Relaxed structures from a DFT study of interstitial O in amorphous InGaZnO4

They can include metastable forms and reference structures, such as a clean host or a free molecule. Learned potentials proposed many of the starting structures, and made any amorphous part.

A periodic cell (Ga24In24O97Zn24), relaxed in r2SCAN:
169
Lattice="12.747 0 0 0 12.747 0 0 0 12.747" pbc="T T T"
O 2.631 4.339 0.02
In 8.655 1.822 0.114
O 6.775 2.96 0.1
O 9.942 3.446 0.198
In 7.045 10.176 0.181
O 6.788 5.761 0.326
O 10.42 6.936 0.281
O 3.821 6.996 0.317
O 8.252 12.294 0.257
Zn 5.049 2.082 0.503
O 5.98 8.395 0.646
Ga 9.993 11.518 0.56
O 11.299 0.081 0.692
O 9.054 9.639 0.689
In 3.344 11.643 0.681
In 0.125 3.196 0.806
O 0.982 6.681 1.137
O 1.52 12.64 1.116
Zn 3.904 8.732 1.332
O 3.948 0.848 1.532
O 12.629 10.265 1.472
Zn 6.978 7.148 1.71
Zn 3.342 4.05 1.798
Zn 6.687 4.285 1.799
Zn 10.062 3.957 2.023
Ga 10.351 6.939 2.101
O 8.177 1.713 2.169
O 1.734 2.983 2.224
O 5.055 3.284 2.184
Zn 12.457 12.163 2.16
O 11.523 2.657 2.323
Ga 2.163 1.158 2.373
O 7.035 10.401 2.389
O 3.866 10.475 2.441
O 9.666 11.472 2.521
In 7.793 12.475 2.484
O 11.223 5.435 2.578
O 8.564 7.283 2.716
O 8.306 4.403 2.902
O 10.939 8.458 2.946
In 8.982 9.418 2.858
O 3.453 7.824 3.03
In 1.524 6.87 3.113
Ga 12.409 9.522 3.133
O 6.191 6.078 3.218
Zn 5.056 1.609 3.26
Ga 5.465 10.693 3.33
O 0.567 0.808 3.433
O 3.028 5.202 3.449
O 5.897 12.499 3.605
Ga 4.475 6.459 3.729
O 3.194 1.557 4.015
Ga 11.884 2.088 4.028
O 1.135 8.807 3.994
O 11.988 11.099 3.977
In 8.364 2.552 4.105
Ga 8.002 5.885 4.171
Zn 2.978 9.648 4.189
O 8.357 0.282 4.589
In 2.27 3.482 4.583
In 11.381 5.187 4.638
In 10.073 11.739 4.647
O 10.199 3.293 4.787
O 0.417 6.288 4.774
O 5.126 9.621 4.754
O 6.414 2.058 4.854
O 0.145 3.4 4.939
O 8.994 9.833 4.881
Zn 0.393 12.337 4.932
O 9.67 6.354 4.962
O 2.353 11.502 5.025
O 11.238 0.765 5.153
Ga 6.629 0.225 5.409
Ga 3.195 0.346 5.43
O 7.578 4.565 5.544
O 4.577 7 5.468
Zn 5.87 3.604 5.89
O 3.971 3.666 5.897
O 7.399 7.276 5.87
Ga 5.828 8.332 5.877
In 9.538 8.158 6.062
O 11.59 8.875 6.126
O 4.841 12.676 6.074
In 0.616 7.812 6.175
O 2.185 1.319 6.632
Zn 9.521 3.851 6.609
Zn 3.978 5.655 6.641
O 1.738 4.149 6.704
O 2.26 9.049 6.653
Zn 1.826 10.877 6.839
O 10.141 11.644 6.773
O 0.168 11.986 6.843
O 11.337 4.943 6.855
O 2.042 5.552 6.915
Ga 12.703 3.733 6.972
Ga 7.334 5.765 7.111
Zn 11.72 10.467 7.126
O 7.128 12.236 7.121
In 10.812 0.826 7.324
O 5.673 4.982 7.445
O 9.251 2.13 7.555
O 12.471 2.07 7.621
O 5.587 8.97 7.571
Ga 8.593 11.318 7.732
In 3.194 2.802 7.831
O 8.416 9.493 7.864
Ga 1.011 0.571 8.021
O 10.129 7.23 7.989
O 8.633 4.795 8.086
In 5.221 12.354 8.085
O 0.289 7.238 8.341
In 3.64 8.994 8.263
O 4.791 1.65 8.413
O 3.561 6.937 8.405
Ga 11.581 5.99 8.498
O 2.22 11.903 8.469
O 7.035 6.841 8.812
O 0.194 4.505 8.874
Zn 9.991 8.965 8.932
In 1.832 5.848 9.108
O 11.644 9.968 9.055
O 11.982 0.302 9.261
O 1.786 1.821 9.316
O 3.382 4.349 9.301
In 5.155 5.931 9.271
In 6.852 8.921 9.349
O 4.609 10.731 9.265
O 9.393 11.812 9.324
In 8.72 2.898 9.436
In 8.919 6.323 9.63
Zn 0.261 8.629 9.766
O 2.159 9.367 9.792
In 12.596 2.552 9.912
O 6.674 3.33 9.969
O 6.111 0.147 10.118
Ga 5.568 1.916 10.064
O 10.695 3.172 10.147
Ga 11.232 11.538 10.056
Ga 2.069 11.203 10.167
O 10.919 5.996 10.266
O 8.863 8.307 10.438
O 5.141 7.924 10.629
Zn 8.083 12.283 10.686
O 6.95 10.48 10.798
O 8.581 1.379 10.88
Ga 5.179 11.463 10.9
O 8.617 4.767 10.995
O 1.977 6.754 10.991
Zn 2.51 1.315 11.082
O 0.481 11.323 11.136
Zn 3.647 4.03 11.185
O 5.258 5.231 11.205
Zn 3.203 8.378 11.233
O 3.239 12.208 11.224
O 4.269 2.179 11.411
Ga 10.542 4.465 11.481
Ga 6.926 4.357 11.632
O 12.359 8.402 11.593
O 10.512 10.837 11.618
O 0.698 1.916 11.857
In 10.25 8.726 11.954
O 12.317 4.654 12.207
Ga 5.472 6.906 12.226
Zn 0.135 0.077 12.337
Zn 12.286 6.594 12.441
Zn 0.686 9.763 12.584
Ga 2.252 6.124 12.692
O 2.689 9.642 12.689
O 5.303 11.339 12.719

A periodic cell (Ga24In24O97Zn24), relaxed in HSE06:
169
Lattice="12.747 0 0 0 12.747 0 0 0 12.747" pbc="T T T"
O 2.695 4.363 0.016
In 8.635 1.833 0.116
O 6.769 2.967 0.094
O 9.917 3.449 0.202
O 3.807 7.05 0.228
In 7.038 10.176 0.179
O 6.765 5.758 0.323
O 10.423 6.969 0.305
O 8.249 12.302 0.265
Zn 5.035 2.085 0.499
O 5.991 8.392 0.64
Ga 9.984 11.527 0.555
O 11.306 0.064 0.699
O 9.045 9.654 0.683
In 3.352 11.641 0.676
In 0.108 3.171 0.797
O 1.536 12.638 1.11
O 1.004 6.66 1.155
Zn 3.907 8.736 1.322
O 3.954 0.834 1.543
O 12.654 10.259 1.491
Zn 6.973 7.132 1.711
Zn 3.326 4.043 1.815
Zn 6.682 4.276 1.792
Zn 10.065 3.967 2.022
Ga 10.339 6.954 2.12
O 8.164 1.706 2.166
O 1.723 2.964 2.179
O 5.048 3.274 2.176
Zn 12.468 12.151 2.157
O 11.526 2.663 2.323
Ga 2.166 1.157 2.365
O 7.038 10.408 2.384
O 3.885 10.474 2.441
O 9.661 11.472 2.523
In 7.8 12.472 2.485
O 11.2 5.449 2.601
O 8.556 7.301 2.72
O 8.294 4.399 2.909
O 10.933 8.473 2.947
In 8.981 9.428 2.852
O 3.453 7.79 3
In 1.525 6.866 3.127
Ga 12.408 9.522 3.142
O 6.186 6.078 3.229
Zn 5.054 1.606 3.262
Ga 5.478 10.691 3.338
O 0.574 0.805 3.426
O 3.018 5.186 3.475
O 5.913 12.495 3.611
Ga 4.471 6.45 3.739
O 3.186 1.571 4.02
Ga 11.904 2.091 4.019
O 1.145 8.807 3.984
O 11.982 11.097 3.982
In 8.373 2.545 4.089
Ga 7.995 5.878 4.176
Zn 2.972 9.669 4.151
O 8.364 0.283 4.58
In 2.284 3.477 4.616
In 11.376 5.191 4.647
In 10.074 11.741 4.642
O 5.132 9.61 4.749
O 10.189 3.3 4.784
O 0.399 6.315 4.78
O 6.434 2.066 4.854
O 0.162 3.401 4.933
O 9.014 9.831 4.872
Zn 0.394 12.336 4.925
O 9.665 6.358 4.957
O 2.366 11.514 5.028
O 11.237 0.774 5.136
Ga 6.639 0.236 5.403
Ga 3.204 0.357 5.436
O 4.568 6.994 5.47
O 7.575 4.578 5.557
Zn 5.878 3.605 5.907
O 3.975 3.656 5.928
O 7.396 7.284 5.88
Ga 5.819 8.324 5.884
In 9.544 8.155 6.046
O 11.586 8.876 6.141
O 4.85 12.696 6.075
In 0.603 7.822 6.19
O 2.196 1.313 6.646
Zn 9.51 3.852 6.612
O 1.741 4.147 6.714
Zn 3.974 5.655 6.657
O 2.229 9.048 6.696
O 11.342 4.933 6.848
Zn 1.831 10.886 6.834
O 10.134 11.665 6.767
O 0.167 11.987 6.83
O 2.036 5.522 6.92
Ga 12.708 3.73 6.976
Ga 7.342 5.775 7.119
Zn 11.706 10.481 7.131
O 7.132 12.243 7.113
In 10.819 0.836 7.297
O 5.677 5.009 7.458
O 9.273 2.133 7.574
O 12.472 2.064 7.61
O 5.571 8.942 7.585
Ga 8.595 11.327 7.731
In 3.192 2.792 7.848
O 8.408 9.509 7.868
Ga 1.003 0.56 8.021
O 10.125 7.222 7.975
O 8.632 4.796 8.094
In 5.24 12.367 8.078
O 0.283 7.223 8.341
In 3.632 8.989 8.274
O 4.785 1.643 8.428
O 3.544 6.936 8.419
Ga 11.577 5.982 8.49
O 2.188 11.892 8.48
O 7.056 6.851 8.818
O 0.19 4.491 8.868
Zn 9.986 8.953 8.921
In 1.823 5.834 9.109
O 11.636 9.965 9.053
O 11.972 0.295 9.244
O 4.603 10.755 9.236
O 1.772 1.816 9.313
O 3.37 4.347 9.292
In 5.163 5.98 9.26
In 6.865 8.919 9.341
O 9.384 11.807 9.325
In 8.737 2.888 9.447
In 8.928 6.318 9.63
Zn 0.261 8.621 9.773
O 2.17 9.363 9.806
In 12.589 2.534 9.897
O 6.7 3.3 9.976
Ga 11.216 11.535 10.044
O 6.116 0.14 10.116
Ga 5.577 1.906 10.068
O 10.703 3.152 10.167
Ga 2.068 11.197 10.175
O 10.915 5.97 10.25
O 8.887 8.296 10.44
O 5.16 7.931 10.609
Zn 8.083 12.286 10.688
O 6.941 10.463 10.795
O 8.59 1.38 10.894
Ga 5.179 11.453 10.883
O 8.621 4.774 10.996
O 1.936 6.735 10.986
Zn 2.512 1.313 11.071
O 0.483 11.323 11.136
Zn 3.687 4.043 11.169
O 5.292 5.246 11.167
Zn 3.189 8.361 11.249
O 3.24 12.206 11.22
O 4.274 2.18 11.402
Ga 10.543 4.454 11.484
Ga 6.934 4.355 11.62
O 12.346 8.407 11.6
O 10.51 10.843 11.617
O 0.684 1.917 11.846
In 10.247 8.737 11.96
O 12.295 4.656 12.245
Ga 5.486 6.919 12.206
Zn 0.137 0.074 12.339
Zn 12.28 6.602 12.478
Zn 0.681 9.774 12.584
Ga 2.252 6.121 12.683
O 2.687 9.662 12.696
O 5.297 11.324 12.699

A periodic cell (Ga24In24O97Zn24, charge -1, net moment 1 μB), relaxed in r2SCAN:
169
Lattice="12.747 0 0 0 12.747 0 0 0 12.747" pbc="T T T"
In 8.7 1.764 0.074
In 6.965 9.979 0.089
O 9.84 3.484 0.229
O 8.23 12.301 0.202
O 10.416 6.936 0.279
O 6.928 5.44 0.429
Zn 5.039 1.996 0.49
O 6.207 8.07 0.462
Ga 9.954 11.505 0.53
O 9.007 9.635 0.643
In 3.285 11.649 0.601
O 11.217 0.127 0.667
In 0.28 3.265 0.761
O 0.96 6.756 1.12
O 1.479 12.693 1.065
Zn 3.392 8.768 1.323
O 12.588 10.351 1.419
O 3.955 0.764 1.501
O 4.485 5.78 1.54
Zn 7.208 6.94 1.664
Zn 6.847 3.976 1.787
Zn 3.41 4.122 1.794
Zn 10.155 3.97 2.038
Ga 10.451 6.952 2.099
Zn 12.418 12.247 2.131
O 8.13 1.7 2.152
O 1.842 2.975 2.158
O 5.104 3.172 2.177
Ga 2.188 1.155 2.346
O 11.647 2.712 2.292
O 6.963 10.34 2.277
O 3.76 10.474 2.374
In 7.739 12.436 2.415
O 9.618 11.452 2.481
O 11.322 5.464 2.634
O 8.696 7.261 2.725
In 8.95 9.392 2.809
O 10.966 8.509 2.902
O 8.377 4.346 2.956
O 3.339 7.808 2.975
Ga 12.422 9.574 3.065
In 1.461 6.782 3.152
Ga 5.391 10.631 3.221
Zn 5.08 1.558 3.275
O 6.345 6.203 3.329
O 0.592 0.834 3.422
Ga 4.489 6.394 3.469
O 2.915 5.166 3.563
O 5.886 12.427 3.577
O 11.978 11.138 3.922
O 3.215 1.533 3.982
Ga 11.927 2.139 4.024
O 1.081 8.799 3.974
In 8.423 2.487 4.119
Ga 8.008 5.847 4.223
Zn 2.963 9.576 4.249
O 8.349 0.244 4.547
O 5.049 9.54 4.636
In 10.059 11.714 4.615
In 2.3 3.454 4.652
In 11.389 5.213 4.703
O 10.271 3.279 4.761
O 8.948 9.835 4.829
O 6.441 2.023 4.852
O 0.441 6.296 4.909
Zn 0.401 12.336 4.898
O 0.228 3.423 4.982
O 9.662 6.347 5.024
O 2.338 11.494 5.013
O 11.232 0.774 5.089
O 4.487 6.869 5.285
Ga 6.628 0.185 5.381
Ga 3.193 0.334 5.396
O 7.627 4.504 5.599
Ga 5.717 8.189 5.738
O 4.006 3.592 5.879
Zn 5.908 3.573 5.914
O 7.358 7.234 5.892
O 4.836 12.663 6.036
In 0.527 7.956 6.134
In 9.445 8.182 6.079
O 11.487 8.963 6.115
Zn 3.834 5.541 6.478
O 2.2 1.348 6.576
Zn 9.527 3.885 6.605
O 2.247 9.077 6.607
O 10.103 11.698 6.755
O 0.16 12.014 6.81
O 11.363 4.889 6.868
Zn 1.847 10.902 6.853
Ga 0.144 3.813 6.982
O 1.883 4.426 6.952
Ga 7.282 5.746 7.15
Zn 11.681 10.536 7.143
O 7.111 12.257 7.117
In 10.827 0.891 7.236
O 5.612 4.99 7.428
O 5.498 8.913 7.395
O 9.236 2.149 7.515
O 12.499 2.116 7.564
Ga 8.571 11.33 7.722
In 3.167 2.868 7.825
O 8.369 9.494 7.799
Ga 1.016 0.629 7.943
O 3.347 6.724 8.02
O 10.09 7.243 7.991
O 8.623 4.808 8.109
In 5.182 12.387 8.054
O 0.262 7.172 8.228
In 3.618 8.834 8.255
O 4.737 1.662 8.425
O 2.2 11.965 8.439
Ga 11.512 5.973 8.48
O 6.968 6.828 8.836
O 0.098 4.482 8.94
Zn 9.93 9 8.93
In 1.772 5.713 8.98
O 11.62 9.963 9.034
O 11.89 0.334 9.203
In 5.009 5.99 9.238
In 6.705 8.926 9.193
O 4.598 10.739 9.156
O 1.76 1.852 9.277
In 8.698 2.903 9.41
O 3.422 4.367 9.383
O 9.342 11.693 9.355
In 8.866 6.345 9.647
Zn 0.226 8.545 9.691
O 2.059 9.394 9.697
In 12.533 2.511 9.87
O 6.63 3.32 9.951
O 4.741 8.055 10.033
Ga 11.214 11.544 10.038
O 6.077 0.136 10.138
Ga 5.527 1.904 10.077
Ga 2.007 11.22 10.11
O 10.654 3.147 10.182
O 10.879 6.002 10.268
O 8.826 8.322 10.418
O 6.888 10.406 10.725
Zn 8.035 12.262 10.686
O 8.602 1.35 10.819
O 1.799 6.737 10.848
Ga 5.144 11.397 10.825
Zn 2.48 1.319 11.024
O 8.597 4.739 10.958
Zn 3.103 8.414 11.132
O 0.408 11.413 11.062
Zn 3.639 4.041 11.245
O 3.202 12.205 11.163
O 5.266 5.304 11.253
O 4.221 2.179 11.417
Ga 10.496 4.453 11.494
O 12.294 8.416 11.522
Ga 6.928 4.279 11.618
O 10.541 10.824 11.624
O 0.685 1.938 11.807
In 10.198 8.711 11.925
O 12.252 4.675 12.233
Zn 0.068 0.14 12.323
Zn 12.247 6.609 12.342
Zn 0.511 9.855 12.472
Ga 2.128 6.169 12.578
O 2.492 9.726 12.588
O 5.21 11.134 12.634
O 6.756 2.779 12.741
O 2.493 4.388 12.718
Ga 5.342 6.498 12.713
O 3.628 7.298 12.703

A periodic cell (Ga24In24O97Zn24, charge -1, net moment 1 μB), relaxed in HSE06:
169
Lattice="12.747 0 0 0 12.747 0 0 0 12.747" pbc="T T T"
In 8.686 1.774 0.071
In 6.966 9.982 0.079
O 9.851 3.47 0.222
O 8.237 12.321 0.206
O 10.422 6.965 0.301
O 6.898 5.434 0.433
O 6.236 8.072 0.44
Zn 5.02 1.995 0.489
Ga 9.95 11.516 0.524
O 9.004 9.656 0.636
In 3.292 11.642 0.602
O 11.233 0.108 0.672
In 0.202 3.214 0.755
O 0.982 6.734 1.132
O 1.488 12.678 1.062
Zn 3.403 8.757 1.317
O 12.605 10.329 1.434
O 3.947 0.747 1.516
O 4.563 5.79 1.559
Zn 7.18 6.925 1.68
Zn 6.832 3.954 1.781
Zn 3.377 4.095 1.804
Zn 10.129 3.972 2.038
O 8.128 1.694 2.147
O 1.794 2.949 2.077
Ga 10.425 6.96 2.119
Zn 12.431 12.222 2.126
O 5.088 3.161 2.166
Ga 2.176 1.16 2.335
O 11.608 2.699 2.303
O 6.967 10.351 2.267
O 3.779 10.46 2.375
In 7.747 12.437 2.413
O 9.612 11.455 2.482
O 11.28 5.466 2.646
O 8.673 7.284 2.724
In 8.95 9.405 2.801
O 10.954 8.513 2.908
O 8.35 4.337 2.965
O 3.338 7.777 2.968
Ga 12.414 9.565 3.075
In 1.464 6.781 3.157
Ga 5.407 10.632 3.223
Zn 5.063 1.56 3.277
O 0.587 0.825 3.415
O 6.329 6.194 3.353
Ga 4.482 6.393 3.52
O 2.919 5.145 3.559
O 5.898 12.427 3.576
O 11.969 11.128 3.93
O 3.19 1.573 3.989
Ga 11.935 2.129 4.02
O 1.088 8.795 3.967
In 8.432 2.47 4.102
Ga 7.999 5.837 4.232
Zn 2.961 9.601 4.211
O 8.353 0.243 4.537
O 5.061 9.532 4.625
In 10.057 11.715 4.611
In 2.305 3.48 4.731
In 11.378 5.205 4.702
O 6.464 2.031 4.85
O 10.248 3.281 4.768
O 8.968 9.829 4.819
O 0.424 6.307 4.894
Zn 0.399 12.328 4.89
O 0.222 3.419 4.969
O 9.656 6.351 5.008
O 2.353 11.511 5.012
O 11.224 0.776 5.085
O 4.482 6.876 5.314
Ga 6.633 0.196 5.372
Ga 3.194 0.357 5.393
O 7.626 4.529 5.625
Ga 5.72 8.198 5.747
O 4.033 3.596 5.919
Zn 5.932 3.573 5.933
O 7.359 7.25 5.905
O 4.839 12.695 6.034
In 0.525 7.949 6.139
In 9.457 8.179 6.06
O 11.495 8.95 6.127
Zn 3.859 5.542 6.519
O 2.206 1.35 6.587
Zn 9.511 3.886 6.61
O 2.217 9.075 6.638
O 10.095 11.709 6.747
Zn 1.854 10.911 6.844
O 0.161 12.009 6.799
O 1.88 4.383 6.907
O 11.364 4.887 6.86
Ga 0.135 3.805 6.984
Zn 11.668 10.54 7.139
O 7.109 12.26 7.104
In 10.825 0.893 7.223
Ga 7.296 5.769 7.167
O 5.475 8.908 7.402
O 9.252 2.153 7.536
O 5.628 5.023 7.454
O 12.494 2.107 7.556
Ga 8.569 11.338 7.718
In 3.162 2.858 7.844
O 8.354 9.51 7.805
Ga 1.007 0.621 7.939
O 3.325 6.721 8.041
O 10.08 7.24 7.975
In 5.193 12.399 8.044
O 8.623 4.815 8.126
O 0.258 7.159 8.229
In 3.601 8.83 8.261
O 4.731 1.655 8.441
O 2.179 11.963 8.443
Ga 11.505 5.973 8.463
O 0.114 4.469 8.918
O 6.985 6.851 8.851
Zn 9.916 8.991 8.92
In 1.762 5.715 9.006
O 11.605 9.961 9.028
O 4.596 10.764 9.139
O 11.889 0.325 9.187
In 5.013 6.023 9.23
In 6.694 8.934 9.177
O 1.75 1.849 9.272
O 9.337 11.708 9.346
In 8.714 2.905 9.419
O 3.413 4.375 9.366
In 8.874 6.348 9.657
Zn 0.221 8.55 9.695
O 2.057 9.398 9.695
In 12.531 2.496 9.853
O 6.651 3.301 9.959
O 4.744 8.064 10.021
Ga 11.207 11.54 10.026
O 6.087 0.131 10.137
Ga 5.541 1.895 10.081
Ga 2.006 11.218 10.109
O 10.666 3.137 10.184
O 10.879 5.976 10.243
O 8.866 8.311 10.432
O 6.878 10.387 10.718
Zn 8.041 12.276 10.681
O 8.607 1.364 10.827
Ga 5.147 11.394 10.812
O 1.793 6.727 10.856
Zn 2.48 1.317 11.018
O 8.605 4.747 10.968
Zn 3.106 8.413 11.136
O 0.408 11.406 11.055
Zn 3.683 4.051 11.223
O 5.303 5.326 11.216
O 3.199 12.201 11.162
O 4.228 2.178 11.407
Ga 10.508 4.446 11.486
O 12.292 8.414 11.531
Ga 6.939 4.278 11.614
O 10.537 10.833 11.618
O 0.662 1.932 11.793
In 10.209 8.725 11.937
Zn 0.079 0.123 12.322
O 12.247 4.673 12.255
Zn 12.248 6.615 12.395
Zn 0.523 9.853 12.478
Ga 2.145 6.169 12.575
O 2.505 9.734 12.601
O 5.212 11.131 12.62
O 6.755 2.782 12.738
O 2.588 4.421 12.716
Ga 5.36 6.531 12.659
O 3.645 7.282 12.718

A periodic cell (Ga24In24O97Zn24, charge -2), relaxed in r2SCAN:
169
Lattice="12.747 0 0 0 12.747 0 0 0 12.747" pbc="T T T"
O 6.696 2.878 0.029
O 2.438 4.394 0.025
In 8.565 1.781 0.087
Ga 5.224 6.445 0.093
O 10.53 6.901 0.109
In 6.937 9.965 0.107
O 8.22 12.298 0.192
O 9.747 3.454 0.256
O 6.974 5.59 0.381
Zn 5.003 2.034 0.542
Ga 9.951 11.54 0.51
O 5.928 8.163 0.622
O 8.983 9.616 0.607
In 3.29 11.647 0.631
O 11.253 0.105 0.674
In 0.322 3.299 0.774
O 1.49 12.718 1.062
O 0.911 6.73 1.219
Zn 3.654 8.719 1.268
O 12.714 10.35 1.426
O 3.954 0.742 1.528
O 4.633 5.655 1.669
Zn 7.171 7.069 1.676
Zn 3.42 4.148 1.843
Zn 6.657 4.184 1.802
Ga 10.574 6.922 1.918
Zn 10.112 3.929 2.049
Zn 12.451 12.228 2.121
O 8.131 1.633 2.161
O 1.852 2.979 2.21
O 11.651 2.697 2.269
O 5.104 3.101 2.262
O 7 10.325 2.294
Ga 2.202 1.158 2.36
O 3.817 10.462 2.383
In 7.759 12.386 2.439
O 8.806 7.238 2.547
O 9.65 11.416 2.453
O 11.279 5.407 2.595
O 11.059 8.465 2.799
In 9.041 9.335 2.771
O 8.282 4.33 2.939
O 3.404 7.826 2.963
Ga 12.487 9.55 3.045
In 1.53 6.792 3.171
Ga 5.435 10.608 3.249
Zn 5.091 1.501 3.307
O 0.599 0.82 3.424
Ga 4.546 6.392 3.443
O 6.444 6.44 3.421
O 2.926 5.176 3.63
O 5.903 12.404 3.615
O 11.995 11.103 3.917
O 3.216 1.514 4.011
Ga 11.932 2.13 3.998
O 1.126 8.806 4.016
In 8.388 2.475 4.089
Ga 8.041 5.825 4.186
Zn 3.001 9.58 4.165
O 8.358 0.208 4.552
In 10.077 11.696 4.596
O 10.238 3.288 4.72
In 2.31 3.446 4.657
In 11.381 5.228 4.656
O 5.074 9.54 4.667
O 8.982 9.809 4.783
O 6.466 2.007 4.916
O 0.423 6.304 4.892
Zn 0.416 12.317 4.884
O 0.222 3.414 4.967
O 9.651 6.371 4.982
O 2.354 11.481 5.016
O 11.223 0.773 5.064
O 4.508 6.839 5.289
Ga 6.644 0.17 5.41
Ga 3.193 0.324 5.424
O 7.615 4.534 5.608
Ga 5.73 8.166 5.742
O 4.011 3.573 5.913
Zn 5.913 3.57 5.947
O 7.383 7.273 5.997
In 0.528 7.96 6.114
In 9.428 8.183 6.078
O 11.475 8.951 6.11
O 4.84 12.664 6.064
Zn 3.83 5.536 6.491
O 2.195 1.333 6.601
Zn 9.502 3.886 6.573
O 2.213 9.066 6.685
O 10.097 11.705 6.74
O 11.346 4.888 6.818
O 0.159 12.014 6.791
Ga 0.132 3.806 6.949
O 1.876 4.421 6.945
Zn 1.852 10.899 6.85
Zn 11.678 10.543 7.102
O 7.113 12.265 7.147
In 10.818 0.903 7.209
Ga 7.279 5.758 7.172
O 5.495 8.907 7.399
O 12.486 2.115 7.547
O 9.22 2.154 7.5
O 5.611 4.995 7.458
Ga 8.582 11.352 7.741
In 3.151 2.865 7.844
O 8.378 9.518 7.81
Ga 0.988 0.622 7.961
O 10.084 7.243 7.979
O 8.634 4.811 8.112
O 3.34 6.704 8.067
In 5.179 12.408 8.082
O 0.258 7.17 8.202
In 3.624 8.821 8.265
Ga 11.507 5.973 8.414
O 2.18 11.956 8.447
O 4.73 1.679 8.462
O 0.067 4.467 8.891
O 6.969 6.812 8.888
Zn 9.947 9.004 8.916
In 1.745 5.696 8.997
O 11.618 9.994 8.994
O 11.915 0.339 9.186
In 6.709 8.922 9.187
O 4.594 10.751 9.171
O 1.744 1.856 9.281
In 5.008 5.969 9.283
In 8.666 2.91 9.396
O 3.391 4.361 9.422
O 9.358 11.751 9.357
Zn 0.247 8.598 9.614
In 8.886 6.352 9.656
O 2.088 9.377 9.738
In 12.527 2.536 9.886
O 6.608 3.365 9.963
O 4.77 8.069 10.025
Ga 11.243 11.556 10.035
Ga 5.524 1.931 10.116
Ga 2.021 11.219 10.12
O 6.071 0.153 10.153
O 10.62 3.104 10.183
O 10.915 5.975 10.218
O 8.856 8.33 10.406
O 6.884 10.397 10.736
Zn 8.04 12.259 10.701
O 8.505 1.381 10.828
Ga 5.144 11.416 10.839
O 1.442 6.567 10.911
Zn 2.478 1.321 11.029
O 8.604 4.745 10.954
O 0.416 11.414 11.058
Zn 3.23 8.529 11.171
O 3.21 12.212 11.167
Zn 3.588 4.051 11.3
O 5.217 5.294 11.308
O 4.208 2.189 11.449
O 12.296 8.514 11.428
Ga 10.44 4.369 11.534
Ga 6.916 4.349 11.634
O 10.519 10.857 11.607
O 0.698 1.94 11.808
Zn 12.235 6.523 11.758
In 10.229 8.74 11.915
O 12.197 4.584 12.187
Zn 0.092 0.142 12.323
Zn 0.584 9.802 12.477
Ga 2.019 6.186 12.639
O 3.537 7.246 12.589
O 2.572 9.752 12.62
O 5.23 11.175 12.649
